Relaxed structures: P-3m1 PtTe2(0001) on C2/c SrSiO3(11-1)

11 cells of PtTe2(0001) on 2 of SrSiO3(11-1), with [5-4-10] along [112]; the film is strained by +3.3% and −3.3% in the plane and +0.5% along its normal. The learned potential PET-MAD placed the film on the substrate, for up to three pairs of terminations. DFT then relaxed up to 6 Å on each side of the interface, with the rest of the substrate held and the rest of the film rigid, and the same atoms of each slab alone.

The interface (144 O, 33 Pt, 48 Si, 48 Sr and 66 Te atoms), relaxed in r2SCAN+rVV10:
339
Lattice="-0.0818 10.9422 0 -14.2034 0 0 0 0 53.76" pbc="T T F"
O -11.338 5.192 7.32
O -4.236 5.192 7.32
Si -10.809 6.341 8.249
Si -3.708 6.341 8.249
O -11.064 7.919 8.221
O -3.962 7.919 8.221
O -9.141 6.262 8.487
O -2.039 6.262 8.487
Sr -12.452 3.675 8.795
Sr -5.351 3.675 8.795
Sr -8.815 8.805 8.848
Sr -1.713 8.805 8.848
O -13.687 9.973 9.086
O -6.586 9.973 9.086
O -7.394 4.489 9.456
O -0.292 4.489 9.456
Si -8.189 5.825 9.752
Si -1.088 5.825 9.752
O -11.477 5.9 9.771
O -4.375 5.9 9.771
O -13.425 1.711 9.984
O -6.324 1.711 9.984
Si -13.845 0.181 10.139
Si -6.743 0.181 10.139
O -7.501 7.186 10.253
O -0.399 7.186 10.253
O -8.417 0.215 10.373
O -1.315 0.215 10.373
Sr -12.36 8.245 10.438
Sr -5.258 8.245 10.438
Sr -8.695 2.799 10.77
Sr -1.593 2.799 10.77
O -9.201 5.372 11.008
O -2.099 5.372 11.008
O -10.114 9.213 11.029
O -3.013 9.213 11.029
O -11.154 3.68 11.088
O -4.053 3.68 11.088
Si -10.855 5.262 11.155
Si -3.754 5.262 11.155
Si -9.452 10.546 11.606
Si -2.35 10.546 11.606
O -13.27 10.626 11.601
O -6.169 10.626 11.601
O -10.142 0.874 12.168
O -3.041 0.874 12.168
O -11.241 6.241 12.338
O -4.139 6.241 12.338
Sr -12.258 1.974 12.521
Sr -5.157 1.974 12.521
Sr -8.809 7.397 12.648
Sr -1.707 7.397 12.648
O -8.425 10.067 12.826
O -1.324 10.067 12.826
O -7.653 2.956 12.873
O -0.552 2.956 12.873
Si -13.864 10.011 13.039
Si -6.763 10.011 13.039
O -13.485 8.472 13.11
O -6.384 8.472 13.11
O -7.713 5.61 13.899
O -0.612 5.61 13.899
Si -7.329 4.065 13.97
Si -0.227 4.065 13.97
O -13.448 0.148 14.174
O -6.346 0.148 14.174
O -12.775 4.017 14.19
O -5.673 4.017 14.19
Sr -12.384 6.657 14.396
Sr -5.283 6.657 14.396
Sr -8.854 1.146 14.494
Sr -1.752 1.146 14.494
O -9.947 7.715 14.785
O -2.845 7.715 14.785
O -11 2.249 14.906
O -3.898 2.249 14.906
Si -11.758 3.549 15.431
O -7.968 3.499 15.405
Si -4.656 3.549 15.431
O -0.867 3.499 15.405
O -9.987 10.338 15.838
O -2.885 10.338 15.838
Si -10.334 8.786 15.897
Si -3.232 8.786 15.897
O -11.064 4.88 15.972
O -3.962 4.88 15.972
O -11.989 8.689 16.09
O -4.887 8.689 16.09
Sr -12.343 0.386 16.368
Sr -5.241 0.386 16.368
Sr -8.833 5.857 16.368
Sr -1.731 5.857 16.368
O -12.778 3.025 16.646
O -5.677 3.025 16.646
Si -7.332 2.928 16.839
Si -0.23 2.928 16.839
O -13.703 6.833 16.764
O -6.601 6.833 16.764
O -7.679 1.375 16.897
O -0.577 1.375 16.897
Si -13.009 8.165 17.304
O -9.697 8.214 17.33
Si -5.908 8.165 17.304
O -2.596 8.214 17.33
O -13.767 9.464 17.829
O -6.665 9.464 17.829
O -7.718 3.998 17.951
O -0.617 3.998 17.951
Sr -8.812 10.568 18.241
Sr -1.71 10.568 18.241
Sr -12.383 5.056 18.34
Sr -5.281 5.056 18.34
O -11.993 7.697 18.546
O -4.891 7.697 18.546
O -11.238 0.623 18.561
O -4.136 0.623 18.561
O -9.952 6.104 18.837
O -2.851 6.104 18.837
Si -10.336 7.649 18.766
Si -3.235 7.649 18.766
O -11.282 3.267 19.596
O -4.18 3.267 19.596
Si -10.898 1.722 19.667
Si -3.796 1.722 19.667
O -9.241 1.674 19.887
O -2.14 1.674 19.887
O -9.997 8.748 19.872
O -2.895 8.748 19.872
Sr -8.851 4.315 20.093
Sr -1.749 4.315 20.093
Sr -12.505 9.745 20.192
Sr -5.403 9.745 20.192
O -13.516 5.372 20.482
O -6.414 5.372 20.482
O -7.549 10.849 20.604
O -0.447 10.849 20.604
O -11.537 1.157 21.103
Si -8.225 1.206 21.129
O -4.435 1.157 21.103
Si -1.123 1.206 21.129
O -13.556 7.995 21.536
O -6.454 7.995 21.536
Si -13.902 6.443 21.595
Si -6.801 6.443 21.595
O -7.531 2.537 21.67
O -0.429 2.537 21.67
O -8.456 6.346 21.788
O -1.354 6.346 21.788
Sr -12.401 3.514 22.065
Sr -5.3 3.514 22.065
Sr -8.891 8.985 22.065
Sr -1.79 8.985 22.065
O -9.245 0.682 22.343
O -2.143 0.682 22.343
Si -10.9 0.585 22.536
Si -3.799 0.585 22.536
O -10.17 4.491 22.461
O -3.068 4.491 22.461
O -11.329 9.975 22.595
O -4.227 9.975 22.595
Si -9.476 5.822 23.002
Si -2.374 5.822 23.002
O -13.266 5.872 23.028
O -6.164 5.872 23.028
O -10.234 7.122 23.527
O -3.132 7.122 23.527
O -11.287 1.656 23.649
O -4.185 1.656 23.649
Sr -12.38 8.225 23.939
Sr -5.278 8.225 23.939
Sr -8.85 2.713 24.037
Sr -1.748 2.713 24.037
O -8.46 5.354 24.243
O -1.358 5.354 24.243
O -7.786 9.223 24.259
O -0.684 9.223 24.259
O -13.521 3.761 24.535
O -6.419 3.761 24.535
Si -13.905 5.306 24.464
Si -6.803 5.306 24.464
O -7.758 0.9 25.322
O -0.644 0.914 25.324
Si -7.449 10.302 25.389
Si -0.347 10.312 25.382
O -13.572 6.415 25.563
O -6.473 6.417 25.563
O -12.891 10.25 25.588
O -5.788 10.258 25.603
Sr -12.409 1.981 25.798
Sr -5.314 1.975 25.782
Sr -8.973 7.402 25.914
Sr -1.868 7.416 25.896
O -9.963 3.154 26.11
O -2.88 3.166 26.071
O -11.104 8.492 26.267
O -3.994 8.504 26.267
O -8.047 9.68 26.82
O -0.95 9.705 26.816
Si -11.863 9.782 26.812
Si -4.759 9.783 26.826
Si -3.267 4.155 27.244
Si -10.356 4.139 27.287
O -2.97 5.734 27.335
O -11.112 0.179 27.357
O -4.005 0.176 27.389
O -12.008 4.004 27.436
O -4.919 4.032 27.391
O -10.07 5.721 27.364
Sr -12.536 6.604 27.675
Sr -5.443 6.613 27.678
Sr -8.853 1.12 27.884
Sr -1.743 1.133 27.933
O -6.608 2.179 28.128
O -12.828 9.201 28.052
O -5.725 9.184 28.055
O -13.689 2.171 28.221
Si -7.398 9.202 28.297
Si -0.298 9.207 28.279
O -7.804 7.663 28.446
O -0.689 7.664 28.395
O -2.615 3.515 28.62
Si -5.947 3.552 28.622
Si -13.015 3.549 28.698
O -9.708 3.522 28.675
O -6.762 4.874 28.932
O -13.835 4.878 28.982
O -7.658 10.376 29.318
O -0.58 10.351 29.328
Sr -12.431 0.481 29.637
Sr -5.331 0.532 29.618
Sr -8.742 5.737 29.704
Sr -1.641 5.804 29.653
O -4.957 3.141 29.869
O -10.161 1.346 30.031
O -12.014 3.171 29.95
O -3.04 1.458 30.15
Si -10.372 2.918 30.106
Si -3.305 3.023 30.071
O -2.771 4.15 31.072
O -9.709 3.864 31.195
Te -1.487 0.57 32.937
Te -0.242 4.477 32.938
Te -10.588 5.603 32.943
Te -6.737 6.511 32.897
Te -2.855 7.496 32.879
Te -13.148 8.525 32.927
Te -9.364 9.479 32.939
Te -11.871 1.511 33.002
Te -7.918 2.509 32.985
Te -5.486 10.52 32.986
Te -4.176 3.474 33.08
Pt -9.649 0.859 34.34
Pt -12.252 3.865 34.321
Pt -8.382 4.854 34.311
Pt -4.522 5.842 34.311
Pt -0.647 6.827 34.284
Pt -7.152 8.813 34.316
Pt -3.247 9.827 34.297
Pt -1.925 2.855 34.363
Pt -10.998 7.851 34.389
Pt -13.611 10.823 34.374
Pt -5.808 1.837 34.49
Te -7.515 0.124 35.746
Te -3.552 1.154 35.725
Te -13.914 2.198 35.694
Te -10.037 3.199 35.659
Te -6.189 4.178 35.679
Te -2.318 5.192 35.663
Te -12.667 6.173 35.659
Te -8.797 7.159 35.674
Te -4.93 8.161 35.66
Te -1.071 9.135 35.652
Te -11.403 10.181 35.745
Te -1.324 0.506 38.303
Te -11.661 1.501 38.303
Te -7.795 2.496 38.303
Te -3.929 3.491 38.303
Te -0.062 4.485 38.303
Te -10.4 5.48 38.303
Te -6.533 6.475 38.303
Te -2.667 7.47 38.303
Te -13.004 8.464 38.303
Te -9.138 9.459 38.303
Te -5.272 10.454 38.303
Pt -9.472 0.831 39.671
Pt -5.605 1.826 39.671
Pt -1.739 2.82 39.671
Pt -12.076 3.815 39.671
Pt -8.21 4.81 39.671
Pt -4.344 5.805 39.671
Pt -0.478 6.799 39.671
Pt -10.815 7.794 39.671
Pt -6.949 8.789 39.671
Pt -3.082 9.784 39.671
Pt -13.419 10.778 39.671
Te -7.283 0.162 41.038
Te -3.417 1.156 41.038
Te -13.754 2.151 41.038
Te -9.888 3.146 41.038
Te -6.022 4.141 41.038
Te -2.155 5.135 41.038
Te -12.493 6.13 41.038
Te -8.626 7.125 41.038
Te -4.76 8.12 41.038
Te -0.894 9.114 41.038
Te -11.231 10.109 41.038
Te -1.132 0.485 43.693
Te -11.47 1.48 43.693
Te -7.603 2.475 43.693
Te -3.737 3.469 43.693
Te -14.074 4.464 43.693
Te -10.208 5.459 43.693
Te -6.342 6.454 43.693
Te -2.476 7.449 43.693
Te -12.813 8.443 43.693
Te -8.947 9.438 43.693
Te -5.08 10.433 43.693
Pt -9.268 0.81 45.058
Pt -5.402 1.804 45.058
Pt -1.535 2.799 45.058
Pt -11.873 3.794 45.058
Pt -8.006 4.789 45.058
Pt -4.14 5.784 45.058
Pt -0.274 6.778 45.058
Pt -10.611 7.773 45.058
Pt -6.745 8.768 45.058
Pt -2.879 9.762 45.058
Pt -13.216 10.757 45.058
Te -7.066 0.138 46.442
Te -3.2 1.132 46.442
Te -13.537 2.127 46.442
Te -9.671 3.122 46.442
Te -5.804 4.117 46.442
Te -1.938 5.111 46.442
Te -12.275 6.106 46.442
Te -8.409 7.101 46.442
Te -4.543 8.095 46.442
Te -0.677 9.09 46.442
Te -11.014 10.085 46.442

The strained slab of P-3m1 PtTe2(0001) alone (33 Pt and 66 Te atoms), relaxed in r2SCAN+rVV10:
99
Lattice="-0.0818 10.9422 0 -14.2034 0 0 0 0 26.88" pbc="T T F"
Te -1.467 0.547 6.694
Te -11.804 1.542 6.693
Te -7.938 2.537 6.693
Te -4.072 3.532 6.693
Te -0.205 4.527 6.694
Te -10.543 5.521 6.694
Te -6.676 6.516 6.693
Te -2.81 7.511 6.694
Te -13.147 8.506 6.693
Te -9.281 9.5 6.694
Te -5.415 10.495 6.693
Pt -9.605 0.874 8.082
Pt -5.739 1.868 8.082
Pt -1.873 2.864 8.082
Pt -12.21 3.858 8.082
Pt -8.343 4.853 8.082
Pt -4.478 5.847 8.082
Pt -0.611 6.843 8.082
Pt -10.948 7.837 8.082
Pt -7.082 8.832 8.082
Pt -3.216 9.827 8.082
Pt -13.553 10.821 8.082
Te -7.405 0.204 9.425
Te -3.539 1.199 9.425
Te -13.876 2.193 9.425
Te -10.01 3.188 9.425
Te -6.144 4.183 9.425
Te -2.277 5.178 9.425
Te -12.614 6.172 9.425
Te -8.748 7.167 9.425
Te -4.882 8.162 9.425
Te -1.016 9.157 9.425
Te -11.353 10.151 9.425
Te -1.262 0.525 12.074
Te -11.599 1.519 12.074
Te -7.733 2.514 12.074
Te -3.867 3.509 12.074
Te -14.204 4.504 12.074
Te -10.338 5.498 12.074
Te -6.471 6.493 12.074
Te -2.605 7.488 12.074
Te -12.942 8.483 12.074
Te -9.076 9.477 12.074
Te -5.21 10.472 12.074
Pt -9.409 0.849 13.442
Pt -5.543 1.844 13.442
Pt -1.677 2.839 13.442
Pt -12.014 3.833 13.442
Pt -8.148 4.828 13.442
Pt -4.282 5.823 13.442
Pt -0.415 6.818 13.442
Pt -10.753 7.812 13.442
Pt -6.886 8.807 13.442
Pt -3.02 9.802 13.442
Pt -13.357 10.797 13.442
Te -7.221 0.18 14.809
Te -3.355 1.175 14.809
Te -13.692 2.169 14.809
Te -9.826 3.164 14.809
Te -5.96 4.159 14.809
Te -2.093 5.154 14.809
Te -12.431 6.148 14.809
Te -8.564 7.143 14.809
Te -4.698 8.138 14.809
Te -0.832 9.133 14.809
Te -11.169 10.127 14.809
Te -1.07 0.503 17.465
Te -11.407 1.498 17.465
Te -7.541 2.493 17.465
Te -3.675 3.488 17.465
Te -14.012 4.482 17.465
Te -10.146 5.477 17.465
Te -6.28 6.472 17.465
Te -2.413 7.467 17.465
Te -12.751 8.461 17.465
Te -8.884 9.456 17.465
Te -5.018 10.451 17.465
Pt -9.206 0.828 18.829
Pt -5.34 1.823 18.829
Pt -1.473 2.817 18.829
Pt -11.81 3.812 18.829
Pt -7.944 4.807 18.829
Pt -4.078 5.802 18.829
Pt -0.212 6.796 18.829
Pt -10.549 7.791 18.829
Pt -6.683 8.786 18.829
Pt -2.817 9.781 18.829
Pt -13.154 10.775 18.829
Te -7.004 0.156 20.213
Te -3.138 1.151 20.213
Te -13.475 2.145 20.213
Te -9.609 3.14 20.213
Te -5.742 4.135 20.213
Te -1.876 5.129 20.213
Te -12.213 6.124 20.213
Te -8.347 7.119 20.213
Te -4.481 8.114 20.213
Te -0.615 9.108 20.213
Te -10.952 10.103 20.213
